Relaxed surfaces of Lu3As5O12 (R3)

Miller indices refer to the conventional cell with roughly a = 14.8 Å, c = 9.0 Å. A slab's termination, or an adsorbate's site, needn't be the most stable one. Unless it was free, the lattice is the bulk crystal's, which may come from another functional.

A (11-20) slab (20 As, 12 Lu and 48 O atoms), relaxed in r2SCAN with the first 28 atoms held:
80
Lattice="9.0187 0 0 3.0062 8.5316 0 0 0 29.9983" pbc="T T F"
O 3.369 1.27 12.776
O 4.987 5.614 12.797
O 9.589 5.69 12.772
As 1.632 1.584 13
Lu 4.49 3.143 13.027
As 10.011 7.379 12.974
Lu 7.497 5.266 13.24
O 6.582 3.336 13.628
O 1.981 3.352 13.55
O 8.198 7.63 13.652
As 4.638 6.022 14.603
O 5.192 1.604 14.868
O 4.208 4.344 14.893
As 4.341 0 14.983
As 7.005 2.316 14.99
O 8.693 4.231 15.009
O 6.376 5.985 14.987
As 10.449 4.502 15.055
O 6.454 3.296 16.321
O 1.973 3.548 16.446
O 8.198 7.829 16.43
Lu 4.282 3.314 16.872
Lu 7.289 5.239 16.909
As 10.011 7.368 16.986
O 3.369 1.276 17.186
O 9.46 5.726 17.169
As 1.632 0.925 17.347
O 4.979 5.491 17.325
O 2.588 0.191 7.834
As 4.199 0.691 7.982
O 3.272 7.675 8.915
O 8.077 8.072 9.042
O 1.935 3.379 9.151
Lu 1.262 1.11 9.395
As 3.677 3.393 9.443
O 3.674 1.566 9.627
Lu 10.243 7.638 9.584
O 9.291 5.628 9.714
O 7.938 1.337 9.829
As 7.587 5.255 9.933
As 4.132 6.679 10.185
O 4.982 8.13 10.822
O 2.548 6.492 11.037
Lu 4.244 0.004 11.144
O 3.531 3.796 11.147
O 7.988 3.872 11.201
Lu 10.448 4.398 11.158
O 5.717 2.149 11.34
O 7.224 6.339 11.259
As 7.454 2.028 11.385
O 1.195 2.148 11.425
O 9.442 8.102 11.512
As 7.526 2.113 18.475
Lu 10.396 4.26 18.513
O 1.174 2.026 18.636
O 8.045 3.763 18.627
O 5.02 8.045 18.571
O 9.584 8.05 18.555
Lu 4.446 0.038 18.694
O 2.686 6.425 18.718
O 5.625 2.199 18.839
As 4.425 6.265 18.795
O 7.186 6.363 18.848
O 3.555 3.768 18.868
O 7.992 1.418 20.145
As 4.444 2.929 20.132
O 3.548 1.422 20.249
O 9.405 5.501 20.404
As 7.598 6.088 20.526
Lu 10.448 7.689 20.53
Lu 1.375 1.395 20.684
O 1.904 3.537 20.84
O 8.151 7.71 20.782
O 3.849 7.902 21.22
As 4.18 6.296 21.691
O 2.425 5.955 21.827
As 10.141 4.624 21.885
As 7.564 1.892 22.111
O 7.281 0.24 22.376
O 9.254 2.11 22.388

A (11-20) slab (20 As, 12 Lu and 48 O atoms), relaxed in r2SCAN with the first 27 atoms held:
80
Lattice="9.0187 0 0 3.0062 8.5316 0 0 0 29.0661" pbc="T T F"
O 5.687 2.172 11.712
O 7.214 6.438 11.808
O 3.448 3.776 11.866
As 4.437 6.219 11.863
O 7.993 1.349 13.202
O 3.576 1.424 13.177
O 9.382 5.535 13.182
As 3.999 3.113 13.38
As 7.644 5.85 13.406
Lu 10.503 7.409 13.432
Lu 1.484 1 13.645
O 3.576 7.602 14.034
O 7.993 7.618 13.956
O 2.186 3.364 14.057
As 7.644 1.756 15.009
O 7.214 0.078 15.298
O 2.186 5.87 15.274
O 9.382 1.72 15.393
As 10.353 4.266 15.389
As 3.999 6.582 15.395
O 5.687 8.497 15.414
As 4.437 0.236 15.461
O 3.448 7.562 16.726
O 2.186 3.564 16.836
O 7.986 7.814 16.852
Lu 1.276 0.973 17.315
Lu 10.295 7.58 17.278
As 6.331 2.691 7.567
As 5.427 0.345 7.651
O 4.594 1.967 7.736
O 4.209 4.642 7.969
O 6.42 6.239 8.277
O 8.619 4.067 8.399
As 10.142 4.799 8.39
As 4.705 6.224 8.371
O 6.321 3.177 9.263
O 8.586 8.397 9.412
O 1.976 3.799 9.565
Lu 4.132 3.281 9.731
Lu 7.293 5.095 9.865
O 9.503 5.897 9.956
As 10.161 7.607 10.017
O 3.279 1.25 10.179
O 4.906 5.529 10.283
As 1.568 0.91 10.369
As 7.429 2.066 11.443
Lu 4.491 0.164 11.648
O 7.988 3.74 11.58
Lu 10.314 4.25 11.636
O 9.583 7.997 11.602
O 4.932 8.072 11.624
O 1.195 2.026 11.683
O 2.679 6.374 11.691
As 4.017 3.113 17.119
As 7.736 4.962 17.525
O 9.412 5.526 17.581
O 3.478 1.555 17.656
O 8.089 1.127 17.791
O 3.955 4.252 18.563
O 6.922 6.019 18.661
O 5.819 2.166 18.857
O 8.113 3.746 18.909
O 4.986 7.807 18.867
Lu 7.294 8.347 18.995
O 2.62 6.415 19.09
O 1.306 2.116 19.228
Lu 10.512 4.344 19.189
As 4.281 6.305 19.2
As 7.502 1.912 19.287
O 9.418 7.936 19.286
O 3.606 1.258 20.492
Lu 4.682 3.184 20.487
O 4.939 5.598 20.556
Lu 7.285 5.184 20.686
O 9.455 5.501 20.659
As 1.969 1.82 20.885
O 2.515 3.52 21.002
As 9.461 7.276 20.969
O 7.69 7.318 21.077
O 6.423 3.51 21.454

A (3-1-21) slab (30 As, 18 Lu and 72 O atoms), relaxed in r2SCAN with the first 40 atoms held:
120
Lattice="9.0458 0 0 -0.027 14.744 0 0 0 27.3047" pbc="T T F"
Lu 1.315 12.768 11.883
Lu 1.403 1.59 12.042
As 1.241 5.042 11.955
O 8.553 5.081 12.212
O 3.897 2.157 12.281
O 8.321 2.219 12.294
O 8.493 9.5 12.32
O 8.251 12.351 12.321
O 4.06 12.525 12.295
As 1.172 9.224 12.495
O 6.817 7.295 12.594
O 2.496 14.531 12.603
As 4.228 14.417 12.748
O 1.683 3.643 12.894
As 4.315 3.747 12.958
O 1.716 10.845 12.99
As 4.44 10.904 13.028
O 6.269 3.534 13.115
As 5.034 7.243 13.2
O 6.236 11.079 13.263
As 7.437 2.228 13.811
As 7.51 12.416 13.896
Lu 7.63 5.462 14.139
O 0.978 1.301 14.315
O 5.446 5.922 14.282
O 5.314 8.64 14.267
O 0.904 8.721 14.291
Lu 7.454 9.142 14.269
O 0.914 5.855 14.353
O 0.831 13.252 14.359
O 8.345 3.465 14.713
O 3.81 3.636 14.652
O 8.331 11.095 14.705
O 3.872 11.191 14.733
Lu 1.525 3.467 15.077
As 1.67 14.631 15.103
Lu 1.409 11.092 15.152
O 3.175 7.211 15.285
O 7.743 7.28 15.346
As 1.408 7.186 15.422
O 8.095 7.319 7.213
As 0.835 7.387 7.537
O 5.568 12.63 7.908
O 5.542 2.032 8.016
O 5.21 5.485 8.111
Lu 7.259 5.476 8.13
Lu 7.147 9.101 8.136
As 7.187 1.789 8.201
O 5.092 9.16 8.186
As 7.222 12.801 8.168
O 7.739 3.489 8.637
O 0.691 5.865 8.576
O 0.631 8.812 8.615
O 7.66 11.079 8.573
O 3.742 14.713 8.556
As 1.377 4.037 8.758
As 1.322 10.756 8.803
As 2.026 14.706 8.904
O 3.091 4.125 9.095
O 3.064 10.665 9.196
As 4.464 5.243 9.665
As 4.359 9.451 9.735
Lu 4.402 12.866 9.724
Lu 4.396 1.744 9.895
O 2.229 13.221 9.938
O 2.22 1.406 9.992
O 7.021 13.204 10.03
O 7.034 1.365 10.067
O 7.115 5.97 10.148
O 7.09 8.656 10.173
O 5.333 3.813 10.28
O 5.327 10.827 10.348
O 0.77 3.896 10.426
O 0.67 10.967 10.383
Lu 7.428 3.667 10.92
Lu 7.487 10.887 10.895
As 7.878 7.314 11.058
O 0.143 14.617 11.077
O 4.712 14.629 11.056
As 7.457 14.648 11.183
Lu 4.388 5.329 16.115
As 4.189 12.468 16.117
Lu 4.42 9.021 16.265
O 6.874 5.132 16.375
O 6.753 9.626 16.356
O 2.573 2.063 16.511
O 2.511 12.462 16.499
O 2.296 9.617 16.602
As 4.288 1.764 16.653
O 2.247 4.886 16.716
O 0.864 14.64 16.744
As 7.368 6.679 16.956
O 4.772 3.424 17.093
O 5.548 7.219 17.085
O 4.649 11.089 17.092
As 7.2 11.045 17.333
O 0.185 10.895 17.37
O 0.255 3.486 17.572
As 7.543 2.841 17.79
As 1.378 9.703 18.136
Lu 1.451 1.457 18.274
As 1.445 4.727 18.292
Lu 1.288 12.98 18.294
As 7.232 14.557 18.445
O 4.249 1.397 18.491
O 4.107 8.665 18.597
O 8.301 1.411 18.722
O 4.235 5.751 18.701
As 5.12 7.268 18.928
O 6.619 10.524 18.882
O 2.267 10.978 19.004
O 4.378 13.053 19.046
O 8.412 13.467 19.033
O 2.392 3.461 19.097
Lu 4.631 3.616 19.131
O 6.783 3.63 19.126
Lu 4.514 10.954 19.148
O 2.218 14.569 19.28
O 6.197 0.062 19.839
As 4.291 14.621 19.819

A (01-12) slab (30 As, 18 Lu and 72 O atoms), relaxed in r2SCAN with the first 40 atoms held:
120
Lattice="9.0458 0 0 0 14.7772 0 0 0 27.1658" pbc="T T F"
As 4.579 7.389 11.943
O 7.303 7.385 11.873
Lu 4.618 11.203 11.895
Lu 4.413 3.688 12.043
As 4.324 14.705 11.955
O 2.783 7.504 12.213
O 6.597 3.581 12.513
O 2.083 3.677 12.491
O 2.124 11.125 12.506
O 6.746 11.105 12.566
O 0.768 6.051 12.841
O 5.044 13.315 12.784
O 5.226 1.433 12.856
O 0.687 8.744 12.949
Lu 7.704 5.463 12.982
O 4.958 5.942 12.979
O 5.147 8.72 13.046
As 7.009 1.983 13.115
Lu 7.61 9.132 13.17
As 7.631 12.413 13.334
As 1.509 7.382 13.686
O 8.868 3.804 14.132
O 4.339 10.911 14.099
O 8.798 11.157 14.115
O 4.3 3.822 14.222
As 1.589 3.935 14.179
As 1.706 10.914 14.22
As 1.825 0.38 14.475
O 3.55 0.091 14.627
O 8.187 7.363 14.642
As 4.791 5.386 14.843
As 4.78 9.398 14.839
O 2.093 2.187 14.94
O 6.729 2.207 14.858
O 6.523 5.203 14.869
O 6.722 12.574 14.856
O 6.514 9.6 15.002
O 2.212 12.436 14.974
Lu 4.497 12.888 15.04
Lu 4.589 1.957 15.293
As 1.783 0.007 7.347
O 8.907 14.626 7.351
O 3.831 0.169 7.811
Lu 1.428 3.743 7.975
O 6.712 1.192 8.132
O 3.688 3.653 8.114
Lu 1.348 11.146 8.115
O 3.593 11.095 8.108
O 8.237 11.081 8.1
O 1.964 13.235 8.222
O 8.391 4.068 8.265
As 0.835 7.343 8.273
O 6.628 13.222 8.393
O 1.83 5.896 8.452
O 1.679 1.48 8.568
O 1.714 8.872 8.551
As 7.802 0.015 8.709
Lu 4.797 1.705 8.842
Lu 4.34 13.201 8.822
As 4.577 4.962 8.944
As 4.536 9.862 8.926
As 7.423 11.891 9.385
O 5.795 3.786 9.69
O 5.666 11.159 9.693
As 7.775 3.565 9.828
O 1.307 3.423 10.001
O 0.491 7.291 10.124
O 1.186 11.244 10.171
As 7.698 7.907 10.266
As 1.821 1.789 10.45
O 5.122 14.7 10.357
O 3.68 5.11 10.49
O 3.695 9.708 10.494
O 3.518 2.164 10.59
O 3.342 12.615 10.726
O 8.274 4.962 10.799
O 8.278 9.452 10.783
Lu 1.493 5.324 10.964
Lu 1.523 9.202 10.954
As 1.691 12.509 11.279
As 7.497 14.77 15.984
O 5.784 0.01 16.146
O 1.31 0.057 16.126
As 7.179 7.341 16.136
Lu 7.632 3.764 16.194
Lu 7.462 11.044 16.369
O 5.093 11.166 16.635
O 5.316 3.735 16.713
O 0.546 10.967 16.815
O 0.709 3.843 16.903
O 7.987 5.976 16.982
O 8.035 1.44 17.099
O 7.914 8.718 17.058
O 7.968 13.327 17.143
O 3.74 1.435 17.253
O 3.794 13.253 17.27
Lu 1.422 12.992 17.41
Lu 1.562 1.862 17.496
As 1.743 5.222 17.455
As 1.511 9.687 17.636
O 2.989 3.995 18.021
O 2.685 11.133 18.094
As 4.382 11.671 18.148
As 3.955 0.075 18.355
As 4.782 3.925 18.385
O 7.382 3.519 18.53
O 5.441 5.681 18.57
O 7.234 11.186 18.583
O 2.258 14.743 18.675
O 5.445 8.54 18.828
As 7.768 1.816 18.95
Lu 8.012 5.476 19.011
O 1.026 5.56 18.99
As 7.705 12.888 19.022
Lu 7.621 9.114 19.086
O 0.681 9.454 19.109
O 0.373 1.971 19.28
O 0.317 12.762 19.258
As 5.322 7.131 19.79
O 7.158 7.125 20.068

A (10-11) slab (20 As, 12 Lu and 48 O atoms), relaxed in r2SCAN with the first 33 atoms held:
80
Lattice="9.0458 0 0 -3.0243 8.5252 0 0 0 30.2193" pbc="T T F"
O -0.858 5.115 12.126
O 0.724 0.868 12.193
O 5.148 0.915 12.152
As 4.78 6.779 13.312
O 4.339 8.46 13.426
As 1.609 1.619 13.512
O 8.068 2.674 13.485
As 7.349 4.293 13.461
As 1.706 8.402 13.532
O 2.776 0.141 13.562
O 6.514 6.874 13.554
O 5.236 0.82 14.944
O 0.701 0.999 14.911
O -0.796 5.148 14.992
Lu 7.521 1.179 15.227
Lu -1.608 7.508 15.413
As 0.988 5.495 15.491
O 0.576 7.18 15.767
O 5.107 7.274 15.795
O 6.574 3.101 15.857
As 4.849 3.428 15.87
Lu 4.707 0.052 17.112
O 4.306 2.271 17.109
O 0.707 4.82 17.113
As 1.582 2.239 17.172
O 5.117 4.761 17.174
O 1.961 0.469 17.348
O 6.817 0.633 17.283
O 2.847 6.566 17.28
Lu -1.432 4.386 17.365
O -1.721 6.537 17.367
As 4.613 6.656 17.386
O -0.214 2.205 17.463
O 5.074 1.314 7.728
As 6.836 1.531 8.034
O 0.267 7.474 8.113
O 2.202 2.707 8.432
Lu 4.281 3.214 8.411
O 6.588 3.278 8.408
As -1.385 7.723 8.408
Lu 1.488 8.496 9.531
O 6.678 0.686 9.628
O -1.75 6.394 9.635
As 4.552 6.521 9.714
O 1.924 0.379 9.858
O -0.196 2.286 9.943
O 0.828 4.813 9.912
O 4.622 4.805 9.882
As 1.596 2.346 10.014
Lu -1.26 4.275 9.964
O 2.768 6.678 9.977
O 4.258 2.109 10.188
As 1.642 5.694 11.125
O 0.686 7.206 11.219
O 6.471 3.056 11.367
O 5.12 7.131 11.404
Lu 7.699 1.185 11.51
Lu -1.429 7.374 11.598
As 4.786 2.74 11.712
As 7.638 1.36 18.64
O 6.789 2.902 18.822
O 2.123 2.996 18.798
O 0.475 7.382 18.77
Lu 1.785 5.429 18.917
As -1.368 7.264 18.864
Lu 4.658 3.144 19.186
O 4.999 0.831 19.359
O -0.976 5.381 19.486
O 3.797 5.141 19.708
As 0.942 8.389 20.329
As 1.838 2.491 20.591
O 1.954 7 20.761
O 1.36 4.193 20.881
O 3.491 2.51 20.96
As -1.322 4.485 21.088
O 5.899 4.606 21.059
As 4.631 5.947 21.1
O -0.645 5.666 22.188
Lu 1.54 5.656 22.288
O 3.631 5.468 22.446

A (21-31) slab (30 As, 18 Lu and 72 O atoms), relaxed in r2SCAN with the first 40 atoms held:
120
Lattice="9.0458 0 0 0.027 14.744 0 0 0 27.3094" pbc="T T F"
As 1.825 2.244 11.883
As 1.794 12.432 11.998
Lu 1.416 9.158 12.064
O 3.55 2.231 12.209
Lu 1.588 5.478 12.18
O 3.526 12.363 12.169
O 8.131 9.54 12.298
O 3.712 5.092 12.405
O 3.6 9.511 12.392
O 8.171 5.164 12.474
O 5.071 14.601 12.63
O 0.492 7.298 12.693
As 7.805 7.056 12.787
As 7.637 11.13 12.921
O 1.282 3.48 13.042
O 5.871 11.023 13.011
O 1.303 11.11 13.04
As 7.603 3.543 13.074
O 5.807 3.834 13.11
As 7.658 14.625 13.685
As 4.533 5.048 13.953
Lu 4.645 12.774 14.012
Lu 4.497 1.596 14.129
As 4.012 9.231 14.076
O 6.722 1.279 14.309
O 2.166 5.866 14.449
O 2.229 8.732 14.423
O 2.151 13.263 14.385
O 6.773 13.305 14.432
O 2.212 1.312 14.488
O 3.792 3.65 14.681
O 7.983 3.715 14.845
O 3.731 10.852 14.756
O 8.142 10.912 14.815
Lu 1.592 11.103 15.191
O 8.825 14.672 15.164
Lu 1.682 3.477 15.261
As 1.327 7.198 15.274
O 4.366 14.535 15.369
As 1.733 14.641 15.427
O 3.883 14.683 7.339
As 2.12 14.69 7.644
O 6.394 5.28 7.959
O 6.391 9.234 8.022
O 6.78 12.785 8.09
Lu 4.825 1.726 8.242
O 6.884 1.81 8.179
Lu 4.733 12.804 8.248
As 4.748 5.446 8.265
As 4.743 9.104 8.323
O 8.367 7.257 8.559
O 2.275 1.49 8.675
O 4.322 3.717 8.708
O 2.286 13.175 8.652
As 1.644 3.312 8.802
O 4.297 10.812 8.776
As 1.598 11.299 8.814
O 8.92 11.438 8.889
As 1.025 7.268 9.038
O 8.965 3.218 9.098
As 7.596 12.546 9.604
As 7.634 2.037 9.72
Lu 7.663 5.483 9.71
Lu 7.597 9.016 9.841
O 0.731 8.768 10.022
O 0.759 5.81 10.092
O 4.977 5.836 10.115
O 5.001 1.288 10.237
O 5.021 8.713 10.18
O 5.005 13.296 10.22
O 6.79 11.1 10.273
O 6.786 3.479 10.368
O 2.215 3.502 10.514
O 2.032 11.161 10.535
Lu 4.678 3.63 10.983
O 7.332 7.187 11.088
O 2.769 7.28 11.115
Lu 4.718 10.921 11.075
As 4.178 14.646 11.119
As 4.475 7.278 11.3
As 7.82 9.488 15.973
As 7.863 5.088 16.154
Lu 7.441 1.738 16.378
O 5.238 2.225 16.37
O 0.451 9.473 16.426
O 5.254 12.429 16.422
Lu 7.553 12.712 16.405
O 0.514 5.036 16.462
O 0.585 2.182 16.687
O 2.091 7.237 16.845
O 0.666 12.334 16.796
As 4.659 13.948 16.982
O 7.238 10.681 17.13
O 7.346 3.79 17.201
O 6.44 14.606 17.181
O 2.741 3.389 17.392
As 4.775 3.619 17.362
O 2.658 10.925 17.548
As 4.346 10.119 17.842
As 1.478 2.275 18.232
Lu 1.752 5.545 18.372
Lu 1.247 8.764 18.417
As 1.486 12.113 18.376
As 4.747 7.252 18.61
O 7.866 1.274 18.694
O 7.711 13.065 18.74
O 3.523 8.777 18.824
O 5.372 3.099 18.904
O 0.641 3.611 19.048
O 7.893 8.674 18.985
As 6.889 14.617 19.035
O 3.696 5.995 19.082
O 0.535 10.844 19.134
O 5.179 10.905 19.13
O 7.437 5.748 19.184
Lu 7.329 10.732 19.188
Lu 7.432 3.678 19.263
O 0.879 7.027 19.411
As 7.55 7.264 20.102
O 5.707 7.563 20.076
